Relaxed surfaces of Li2PuGe2 (I4/mmm)

Miller indices refer to the conventional cell with roughly a = 4.1 Å, c = 11.3 Å. A slab's termination, or an adsorbate's site, needn't be the most stable one. Unless it was free, the lattice is the bulk crystal's, which may come from another functional.

A (112) slab (12 Ge, 12 Li and 6 Pu atoms), relaxed in RPBE:
30
Lattice="8.7438 0 0 -0.8904 8.7437 0 0 0 21.6093" pbc="T T F"
Ge 7.052 1.542 7.605
Ge 2.235 5.914 7.605
Li 4.522 1.983 8.082
Li 6.415 4.057 8.087
Li -0.295 6.355 8.082
Li 1.598 8.429 8.087
Pu 1.004 3.115 8.417
Pu 4.93 7.487 8.417
Ge 8.685 0.103 8.669
Ge 3.868 4.474 8.669
Ge 4.033 0.412 10.162
Ge 7.959 4.783 10.162
Li 1.469 0.728 10.798
Pu 6.828 1.829 10.805
Li 3.443 2.931 10.811
Li 5.395 5.1 10.798
Pu 2.011 6.201 10.805
Li 7.37 7.303 10.811
Ge 0.879 3.247 11.448
Ge 4.806 7.619 11.448
Ge 4.971 3.556 12.94
Ge 0.154 7.928 12.94
Pu 3.908 0.543 13.192
Pu 7.835 4.915 13.192
Li 0.39 1.676 13.528
Li 2.423 3.973 13.522
Li 4.316 6.048 13.528
Li 6.35 8.345 13.522
Ge 6.603 2.116 14.004
Ge 1.786 6.488 14.004

A (112) slab with N added as an adsorbate (12 Ge, 12 Li, 1 N and 6 Pu atoms, net moment 0.6 μB), relaxed in RPBE with the first 18 atoms held:
31
Lattice="8.7438 0 0 -0.8904 8.7437 0 0 0 21.6093" pbc="T T F"
Ge 7.052 1.542 6.355
Ge 2.235 5.914 6.355
Li 4.522 1.983 6.832
Li 6.415 4.057 6.837
Li -0.295 6.355 6.832
Li 1.598 8.429 6.837
Pu 1.004 3.115 7.167
Pu 4.93 7.487 7.167
Ge 8.685 0.103 7.419
Ge 3.868 4.474 7.419
Ge 4.033 0.412 8.912
Ge 7.959 4.783 8.912
Li 1.469 0.728 9.548
Li 5.395 5.1 9.548
Pu 6.828 1.829 9.555
Li 3.443 2.931 9.561
Pu 2.011 6.201 9.555
Li 7.37 7.303 9.561
Ge 4.78 7.627 10.15
Ge 0.861 3.248 10.2
Ge 4.97 3.615 11.664
Ge 0.126 7.928 11.676
Pu 7.824 4.88 11.955
Pu 4.064 0.595 12.096
Li 0.434 1.669 12.268
Li 2.431 3.994 12.253
Li 4.287 6.116 12.315
Li 6.275 8.288 12.43
Ge 1.71 6.47 12.739
Ge 6.612 2.289 13.058
N 5.775 0.626 13.253

A (112) slab with N added as an adsorbate (12 Ge, 12 Li, 1 N and 6 Pu atoms, net moment 0.4 μB), relaxed in RPBE with the first 18 atoms held:
31
Lattice="8.7438 0 0 -0.8904 8.7437 0 0 0 21.6093" pbc="T T F"
Ge 7.052 1.542 6.355
Ge 2.235 5.914 6.355
Li 4.522 1.983 6.832
Li 6.415 4.057 6.837
Li -0.295 6.355 6.832
Li 1.598 8.429 6.837
Pu 1.004 3.115 7.167
Pu 4.93 7.487 7.167
Ge 8.685 0.103 7.419
Ge 3.868 4.474 7.419
Ge 4.033 0.412 8.912
Ge 7.959 4.783 8.912
Li 1.469 0.728 9.548
Li 5.395 5.1 9.548
Pu 6.828 1.829 9.555
Li 3.443 2.931 9.561
Pu 2.011 6.201 9.555
Li 7.37 7.303 9.561
Ge 4.852 7.57 10.084
Ge 0.865 3.265 10.195
Ge 4.939 3.599 11.67
Ge 0.112 7.959 11.661
Pu 7.776 4.971 11.905
Pu 3.965 0.504 12.007
N 4.654 7.886 11.96
Li 2.397 3.982 12.249
Li 0.388 1.713 12.251
Li 4.228 6.097 12.545
Li 6.359 8.452 12.598
Ge 6.637 2.33 12.834
Ge 1.582 6.435 12.816

A (112) slab with N added as an adsorbate (12 Ge, 12 Li, 1 N and 6 Pu atoms, net moment 11.2 μB), relaxed in RPBE with the first 18 atoms held:
31
Lattice="8.7438 0 0 -0.8904 8.7437 0 0 0 21.6093" pbc="T T F"
Ge 7.052 1.542 6.355
Ge 2.235 5.914 6.355
Li 4.522 1.983 6.832
Li 6.415 4.057 6.837
Li -0.295 6.355 6.832
Li 1.598 8.429 6.837
Pu 1.004 3.115 7.167
Pu 4.93 7.487 7.167
Ge 8.685 0.103 7.419
Ge 3.868 4.474 7.419
Ge 4.033 0.412 8.912
Ge 7.959 4.783 8.912
Li 1.469 0.728 9.548
Li 5.395 5.1 9.548
Pu 6.828 1.829 9.555
Li 3.443 2.931 9.561
Pu 2.011 6.201 9.555
Li 7.37 7.303 9.561
Ge 4.739 7.462 10.086
Ge 0.854 3.268 10.22
Ge 4.795 3.788 11.646
Ge 0.292 7.993 11.642
N 6.554 1.116 11.772
Pu 4.291 0.705 11.934
Pu 7.91 5.128 11.88
Li 6.417 8.148 12.042
Li -0.016 1.579 12.118
Li 2.321 4.037 12.344
Li 4.306 6.177 12.352
Ge 1.835 6.629 12.842
Ge 6.56 2.677 12.948
